Relaxed structures from a DFT study of the aqueous cleavage of the B-O bond of [BF3-OH]⁻ by HF; 3 further explicit waters

They can include metastable forms and fragments. Learned potentials proposed many of the starting structures.

The reactants' complex (1 B, 4 F, 8 H and 4 O atoms, charge -1, singlet), relaxed in B3LYP-D4 in a continuum of water:
17
pbc="F F F"
F 0.739 -2.36 -1.855
B 0.739 -1.983 -0.495
F -0.622 -1.965 -0.046
F 1.444 -2.93 0.272
O 1.366 -0.679 -0.327
F 1.446 0.254 1.855
O -0.882 1.65 2.095
O -1.986 0.534 -0.193
O 0.133 1.231 -1.784
H 1.411 -0.178 0.884
H -1.662 0.964 0.635
H -0.01 1.197 2.06
H 0.974 0.012 -0.926
H -0.724 1.065 -1.315
H -1.66 -0.383 -0.123
H -0.028 0.984 -2.707
H -0.678 2.59 1.971

The products' complex (1 B, 4 F, 8 H and 4 O atoms, charge -1, singlet), relaxed in B3LYP-D4 in a continuum of water:
17
pbc="F F F"
F 0.298 -1.255 -3.512
B 0.36 -0.743 -2.21
F -0.652 0.229 -2.034
F 0.168 -1.789 -1.278
O -1.775 0.094 2.123
F 1.623 -0.148 -1.989
O 1.768 1.051 0.665
O -0.849 1.939 0.265
O 0.527 -1.301 1.528
H 1.945 0.714 -0.231
H -2.549 -0.408 1.826
H 0.887 1.487 0.572
H 1.057 -0.49 1.339
H -0.889 1.444 -0.573
H -1.271 1.333 0.92
H -1.002 -0.5 1.953
H 0.355 -1.656 0.637
